Relaxed structures: Im-3m Na(110) on P-62m Pd2Ge(10-10)

11 cells of Na(110) on 6 of Pd2Ge(10-10), with [1-13] along [0001]; the film is strained by +1.9% and +0.5% in the plane and −0.7% along its normal. The learned potential PET-MAD placed the film on the substrate, for up to three pairs of terminations. DFT then relaxed up to 6 Å on each side of the interface, with the rest of the substrate held and the rest of the film rigid, and the same atoms of each slab alone.

The interface (Ge36Na44Pd72), relaxed in r2SCAN+rVV10:
152
Lattice="6.9693 0 0 0 20.0046 0 0 0 34.56" pbc="T T F"
Pd 3.48 1.723 6.807
Pd 6.965 1.723 6.807
Pd 3.48 8.391 6.807
Pd 6.965 8.391 6.807
Pd 3.48 15.059 6.807
Pd 6.965 15.059 6.807
Ge 1.74 6.642 6.999
Ge 5.224 6.642 6.999
Ge 1.74 13.31 6.999
Ge 5.224 13.31 6.999
Ge 1.74 19.978 6.999
Ge 5.224 19.978 6.999
Pd 1.739 4.176 7.258
Pd 5.224 4.176 7.258
Pd 1.739 10.845 7.258
Pd 5.224 10.845 7.258
Pd 1.739 17.513 7.258
Pd 5.224 17.513 7.258
Ge 3.482 3.365 8.796
Ge 6.966 3.365 8.796
Pd 3.483 5.938 8.821
Pd 6.967 5.938 8.821
Ge 3.482 10.033 8.796
Ge 6.966 10.033 8.796
Pd 3.483 12.606 8.821
Pd 6.967 12.606 8.821
Ge 3.482 16.701 8.796
Ge 6.966 16.701 8.796
Pd 3.483 19.275 8.821
Pd 6.967 19.275 8.821
Pd 1.739 1.589 8.969
Pd 5.224 1.589 8.969
Pd 1.739 8.257 8.969
Pd 5.224 8.257 8.969
Pd 1.739 14.925 8.969
Pd 5.224 14.925 8.969
Pd 1.74 4.229 10.387
Pd 5.224 4.229 10.387
Pd 1.74 10.897 10.387
Pd 5.224 10.897 10.387
Pd 1.74 17.565 10.387
Pd 5.224 17.565 10.387
Ge 1.744 6.655 10.802
Ge 5.229 6.655 10.802
Ge 1.744 13.324 10.802
Ge 5.229 13.324 10.802
Ge 1.744 19.992 10.802
Ge 5.229 19.992 10.802
Pd -0.001 2.068 11.172
Pd 3.484 2.068 11.172
Pd -0.001 8.736 11.172
Pd 3.484 8.736 11.172
Pd -0.001 15.405 11.172
Pd 3.484 15.405 11.172
Pd 3.483 5.435 12.309
Pd 6.968 5.424 12.263
Pd 0.002 12.073 12.319
Pd 3.486 12.123 12.278
Pd 3.483 18.754 12.279
Pd 6.968 18.787 12.295
Ge 1.749 3.321 12.681
Ge 5.219 3.321 12.68
Ge 1.73 9.977 12.679
Ge 5.242 9.976 12.678
Ge 1.745 16.65 12.676
Ge 5.222 16.651 12.676
Pd 1.812 0.896 13.128
Pd 5.154 0.895 13.129
Pd 1.644 7.558 13.143
Pd 5.325 7.558 13.143
Pd 1.748 14.227 13.129
Pd 5.224 14.227 13.129
Pd 1.665 4.92 14.506
Pd 5.296 4.92 14.504
Pd 1.802 11.563 14.511
Pd 5.181 11.561 14.51
Pd 1.772 18.247 14.492
Pd 5.191 18.248 14.494
Pd 6.967 2.58 14.582
Ge 3.483 6.635 14.585
Pd 3.487 9.241 14.551
Ge 6.968 20 14.608
Ge 0.003 13.302 14.668
Ge 3.488 13.402 14.741
Pd -0.001 15.946 14.652
Pd 3.483 15.929 14.707
Ge 3.482 0.065 14.809
Pd 3.481 2.623 14.78
Ge -0.001 6.778 14.886
Pd 0.007 9.28 14.886
Pd 1.625 0.814 16.305
Pd 5.342 0.807 16.303
Pd 1.946 7.481 16.346
Pd 5.025 7.482 16.345
Pd 1.662 14.137 16.306
Pd 5.311 14.14 16.303
Ge 1.63 3.297 16.505
Ge 5.329 3.296 16.496
Ge 1.91 9.965 16.53
Ge 5.083 9.965 16.529
Ge 1.731 16.622 16.501
Ge 5.229 16.619 16.501
Pd 3.476 4.964 16.639
Pd 0.016 11.619 16.659
Pd 3.478 18.386 16.708
Pd 6.964 18.374 16.66
Pd 6.956 5.143 16.77
Pd 3.503 11.853 16.759
Na 0.008 8.514 18.345
Na 3.513 1.939 18.433
Na 3.46 15.188 18.516
Na 6.962 1.936 18.647
Na 0.005 15.394 18.599
Na 1.724 5.466 18.939
Na 5.129 5.485 18.932
Na 3.496 8.722 18.862
Na 1.755 12.189 18.933
Na 5.362 12.25 18.908
Na 5.208 18.74 18.925
Na 1.716 18.936 18.887
Na 2.314 1.457 21.862
Na 6.115 3.402 21.886
Na 6.535 7.029 21.88
Na 0.571 10.46 21.859
Na 1.027 14.11 21.922
Na 4.9 16.016 21.855
Na 4.173 12.335 22.044
Na 1.688 17.681 22.002
Na 5.565 19.805 22.044
Na 2.951 5.229 22.072
Na 0.428 0.547 24.906
Na 4.23 2.366 24.906
Na 1.062 4.185 24.906
Na 4.863 6.003 24.906
Na 1.695 7.822 24.906
Na 5.497 9.64 24.906
Na 2.329 11.459 24.906
Na 6.13 13.278 24.906
Na 2.962 15.096 24.906
Na 6.764 16.915 24.906
Na 3.596 18.733 24.906
Na 2.329 1.461 27.842
Na 6.13 3.279 27.842
Na 2.963 5.098 27.842
Na 6.764 6.917 27.842
Na 3.596 8.735 27.842
Na 0.428 10.554 27.842
Na 4.23 12.372 27.842
Na 1.062 14.191 27.842
Na 4.863 16.01 27.842
Na 1.696 17.828 27.842
Na 5.497 19.647 27.842

The strained slab of Im-3m Na(110) alone (Na44), relaxed in r2SCAN+rVV10:
44
Lattice="6.9693 0 0 0 20.0046 0 0 0 22.4" pbc="T T F"
Na 0.451 0.496 6.824
Na 4.25 2.316 6.818
Na 1.087 4.134 6.816
Na 4.882 5.952 6.818
Na 1.714 7.768 6.823
Na 5.518 9.587 6.828
Na 2.347 11.403 6.821
Na 6.141 13.228 6.829
Na 2.979 15.041 6.822
Na 6.775 16.867 6.823
Na 3.613 18.679 6.826
Na 2.356 1.394 9.713
Na 6.156 3.221 9.709
Na 2.981 5.025 9.71
Na 6.781 6.853 9.708
Na 3.619 8.661 9.709
Na 0.456 10.49 9.715
Na 4.25 12.301 9.713
Na 1.08 14.129 9.712
Na 4.881 15.947 9.712
Na 1.714 17.757 9.711
Na 5.522 19.581 9.709
Na 0.452 0.484 12.648
Na 4.253 2.303 12.648
Na 1.085 4.121 12.648
Na 4.887 5.94 12.648
Na 1.719 7.759 12.648
Na 5.52 9.577 12.648
Na 2.352 11.396 12.648
Na 6.154 13.214 12.648
Na 2.986 15.033 12.648
Na 6.787 16.852 12.648
Na 3.62 18.67 12.648
Na 2.353 1.397 15.584
Na 6.154 3.216 15.584
Na 2.986 5.035 15.584
Na 6.788 6.853 15.584
Na 3.62 8.672 15.584
Na 0.452 10.491 15.584
Na 4.253 12.309 15.584
Na 1.085 14.128 15.584
Na 4.887 15.946 15.584
Na 1.719 17.765 15.584
Na 5.521 19.584 15.584

The interface (Ge36Na44Pd72), relaxed in r2SCAN+rVV10:
152
Lattice="6.9693 0 0 0 20.0046 0 0 0 34.56" pbc="T T F"
Ge 0 0.129 6.866
Ge 3.485 0.129 6.866
Ge 0 6.798 6.866
Ge 3.485 6.798 6.866
Ge 0 13.466 6.866
Ge 3.485 13.466 6.866
Pd 1.742 5.047 6.958
Pd 5.226 5.047 6.958
Pd 1.742 11.715 6.958
Pd 5.226 11.715 6.958
Pd 1.742 18.383 6.958
Pd 5.226 18.383 6.958
Pd 0 2.725 7.211
Pd 3.485 2.725 7.211
Pd 0 9.393 7.211
Pd 3.485 9.393 7.211
Pd 0 16.061 7.211
Pd 3.485 16.061 7.211
Pd 1.741 0.9 8.435
Pd 5.226 0.9 8.435
Pd 1.741 7.569 8.435
Pd 5.226 7.569 8.435
Pd 1.741 14.237 8.435
Pd 5.226 14.237 8.435
Ge 1.742 3.393 8.821
Ge 5.227 3.393 8.821
Ge 1.742 10.061 8.821
Ge 5.227 10.061 8.821
Ge 1.742 16.73 8.821
Ge 5.227 16.73 8.821
Pd 3.484 5.433 9.216
Pd 6.968 5.433 9.216
Pd 3.484 12.101 9.216
Pd 6.968 12.101 9.216
Pd 3.484 18.769 9.216
Pd 6.968 18.769 9.216
Pd 3.484 1.993 10.426
Pd 6.968 1.993 10.426
Pd 3.484 8.662 10.426
Pd 6.968 8.662 10.426
Pd 3.484 15.33 10.426
Pd 6.968 15.33 10.426
Ge 1.742 0.005 10.751
Ge 5.226 0.005 10.751
Ge 1.742 6.673 10.751
Ge 5.226 6.673 10.751
Ge 1.742 13.341 10.751
Ge 5.226 13.341 10.751
Pd 1.742 4.216 11.129
Pd 5.226 4.216 11.129
Pd 1.742 10.884 11.129
Pd 5.226 10.884 11.129
Pd 1.742 17.553 11.129
Pd 5.226 17.553 11.129
Ge 6.968 3.291 12.624
Pd 6.968 5.966 12.629
Ge 6.965 9.93 12.638
Pd 0.003 12.621 12.571
Ge 3.487 16.595 12.595
Pd 3.484 19.288 12.573
Pd 1.807 1.551 12.685
Pd 5.164 1.552 12.686
Ge 3.484 3.357 12.707
Pd 3.483 5.937 12.706
Pd 1.787 8.218 12.704
Pd 5.177 8.217 12.705
Ge 3.489 10.085 12.706
Pd 3.488 12.664 12.714
Pd 1.65 14.896 12.691
Pd 5.323 14.883 12.696
Ge 6.965 16.734 12.725
Pd 0 19.323 12.705
Pd 1.693 4.196 14.199
Pd 5.272 4.194 14.204
Pd 1.623 10.927 14.185
Pd 5.358 10.946 14.207
Pd 1.836 17.576 14.169
Pd 5.13 17.578 14.167
Ge 5.167 -0.001 14.603
Ge 1.738 6.622 14.592
Ge 5.239 6.619 14.59
Ge 1.702 13.363 14.622
Ge 1.816 20.003 14.605
Ge 5.323 13.374 14.677
Pd 0.008 1.983 14.812
Pd 3.501 15.311 14.78
Pd 3.481 8.935 14.934
Pd 6.963 8.582 14.986
Pd 3.486 2.012 15.109
Pd 6.947 15.437 15.108
Pd 6.952 18.392 16.127
Pd 3.47 5.068 16.228
Pd 3.477 11.833 16.195
Pd 6.967 5.335 16.264
Pd 0.07 12.168 16.25
Pd 3.498 18.785 16.264
Ge 1.619 3.233 16.504
Ge 5.362 3.244 16.508
Ge 1.667 9.999 16.494
Ge 5.258 9.967 16.481
Ge 1.883 16.723 16.481
Ge 5.056 16.667 16.473
Pd 2.027 7.51 16.797
Pd 4.914 7.481 16.797
Pd 1.415 0.756 16.873
Pd 5.566 0.78 16.863
Pd 4.856 14.211 16.932
Pd 2.021 14.287 16.857
Na 3.513 1.376 18.638
Na 6.938 8.489 18.551
Na 6.931 15.265 18.586
Na 5.096 5.371 18.749
Na 1.759 5.437 18.766
Na 5.594 11.998 18.774
Na 2.213 12.304 18.815
Na 3.445 8.962 18.879
Na 6.846 18.899 18.864
Na 0.061 2.386 18.98
Na 3.453 16.309 18.952
Na 4.61 14.042 21.644
Na 2.154 19.488 21.674
Na 2.814 3.18 21.791
Na 3.468 6.798 21.834
Na 5.849 1.196 21.932
Na 6.611 4.879 21.939
Na 0.277 8.528 21.901
Na 0.777 12.158 21.941
Na 1.423 15.795 21.906
Na 5.294 17.61 21.924
Na 4.071 10.463 21.972
Na 4.035 0.357 24.812
Na 0.868 2.175 24.812
Na 4.669 3.994 24.812
Na 1.501 5.812 24.812
Na 5.303 7.631 24.812
Na 2.135 9.45 24.812
Na 5.936 11.268 24.812
Na 2.768 13.087 24.812
Na 6.57 14.905 24.812
Na 3.402 16.724 24.812
Na 0.234 18.543 24.812
Na 5.936 1.27 27.748
Na 2.768 3.089 27.748
Na 6.57 4.907 27.748
Na 3.402 6.726 27.748
Na 0.234 8.544 27.748
Na 4.036 10.363 27.748
Na 0.868 12.182 27.748
Na 4.669 14 27.748
Na 1.501 15.819 27.748
Na 5.303 17.637 27.748
Na 2.135 19.456 27.748

The interface (Ge36Na44Pd72), relaxed in r2SCAN+rVV10:
152
Lattice="6.9693 0 0 0 20.0046 0 0 0 34.56" pbc="T T F"
Pd 1.739 0.9 6.715
Pd 5.223 0.9 6.715
Pd 1.739 7.569 6.715
Pd 5.223 7.569 6.715
Pd 1.739 14.237 6.715
Pd 5.223 14.237 6.715
Ge 1.74 3.347 7.085
Ge 5.225 3.347 7.085
Ge 1.74 10.015 7.085
Ge 5.225 10.015 7.085
Ge 1.74 16.683 7.085
Ge 5.225 16.683 7.085
Pd 3.48 5.309 7.463
Pd 6.965 5.309 7.463
Pd 3.48 11.977 7.463
Pd 6.965 11.977 7.463
Pd 3.48 18.645 7.463
Pd 6.965 18.645 7.463
Pd 3.483 2.091 8.61
Pd 6.968 2.091 8.61
Pd 3.483 8.759 8.61
Pd 6.968 8.759 8.61
Pd 3.483 15.428 8.61
Pd 6.968 15.428 8.61
Ge 1.74 0.01 8.919
Ge 5.225 0.01 8.919
Ge 1.74 6.678 8.919
Ge 5.225 6.678 8.919
Ge 1.74 13.346 8.919
Ge 5.225 13.346 8.919
Pd 1.74 4.237 9.402
Pd 5.225 4.237 9.402
Pd 1.74 10.905 9.402
Pd 5.225 10.905 9.402
Pd 1.74 17.574 9.402
Pd 5.225 17.574 9.402
Pd 1.741 1.548 10.861
Pd 5.226 1.548 10.861
Ge -0.001 3.329 10.902
Ge 3.484 3.329 10.902
Pd 3.484 5.981 10.911
Pd 6.968 5.981 10.911
Pd 1.741 8.216 10.861
Pd 5.226 8.216 10.861
Ge -0.001 9.997 10.902
Ge 3.484 9.997 10.902
Pd 3.484 12.649 10.911
Pd 6.968 12.649 10.911
Pd 1.741 14.884 10.861
Pd 5.226 14.884 10.861
Ge -0.001 16.665 10.902
Ge 3.484 16.665 10.902
Pd 3.484 19.317 10.911
Pd 6.968 19.317 10.911
Pd 1.745 4.222 12.438
Pd 5.232 4.22 12.436
Pd 1.744 10.896 12.433
Pd 5.228 10.889 12.441
Pd 1.744 17.55 12.445
Pd 5.227 17.553 12.44
Ge 5.23 -0.002 12.795
Ge 1.752 6.665 12.794
Ge 5.233 6.665 12.793
Ge 1.746 13.338 12.799
Ge 5.228 13.333 12.796
Ge 1.744 20.002 12.796
Pd 3.489 8.677 13.148
Pd 0.005 2.001 13.15
Pd 3.486 2 13.152
Pd 0.011 8.666 13.154
Pd 0.003 15.332 13.157
Pd 3.488 15.329 13.159
Pd 0.011 5.423 14.386
Pd 3.506 5.418 14.377
Pd 0.004 12.094 14.374
Pd 3.49 12.073 14.408
Pd 0.005 18.762 14.377
Pd 3.486 18.77 14.372
Ge 1.753 3.402 14.741
Ge 5.236 3.398 14.74
Ge 1.773 10.061 14.725
Ge 5.228 10.069 14.746
Ge 5.243 16.719 14.738
Ge 1.743 16.721 14.753
Pd 1.742 0.895 15.121
Pd 5.238 0.897 15.117
Pd 1.779 7.542 15.118
Pd 5.225 7.558 15.114
Pd 1.74 14.216 15.132
Pd 5.243 14.209 15.127
Pd 0.03 9.348 16.328
Pd 0.014 2.71 16.397
Pd 3.493 2.699 16.393
Pd 3.488 9.375 16.404
Pd 3.505 16.013 16.388
Pd 6.966 16.013 16.416
Ge 0 0.104 16.713
Ge 3.493 0.11 16.702
Pd 1.789 5.004 16.682
Pd 5.246 4.993 16.683
Ge 0.014 6.784 16.709
Ge 3.517 6.807 16.749
Pd 1.7 11.63 16.697
Pd 5.281 11.63 16.716
Ge 0.01 13.428 16.739
Ge 3.494 13.394 16.689
Pd 1.749 18.317 16.681
Pd 5.228 18.319 16.667
Na 1.732 1.642 18.612
Na 5.229 1.727 18.634
Na 5.306 8.614 18.607
Na 1.798 15.01 18.615
Na 1.736 8.401 18.655
Na 5.247 14.862 18.693
Na 0.12 4.779 19.018
Na 3.588 4.758 19.027
Na 3.415 11.437 19.01
Na 6.943 17.98 18.999
Na 3.5 18.085 19.011
Na 0.222 11.042 21.152
Na 5.463 0.047 21.93
Na 6.632 7.363 21.917
Na 2.312 1.97 21.992
Na 3.453 9.195 21.981
Na 0.972 14.685 22.006
Na 4.819 16.44 22.016
Na 5.985 3.618 22.08
Na 4.163 12.932 22.088
Na 1.673 18.285 22.121
Na 2.799 5.635 22.167
Na 0.353 0.99 24.965
Na 4.154 2.809 24.965
Na 0.986 4.627 24.965
Na 4.788 6.446 24.965
Na 1.62 8.265 24.965
Na 5.421 10.083 24.965
Na 2.254 11.902 24.965
Na 6.055 13.72 24.965
Na 2.887 15.539 24.965
Na 6.689 17.358 24.965
Na 3.521 19.176 24.965
Na 5.422 0.085 27.901
Na 2.254 1.903 27.901
Na 6.055 3.722 27.901
Na 2.887 5.541 27.901
Na 6.689 7.359 27.901
Na 3.521 9.178 27.901
Na 0.353 10.996 27.901
Na 4.154 12.815 27.901
Na 0.987 14.634 27.901
Na 4.788 16.452 27.901
Na 1.62 18.271 27.901
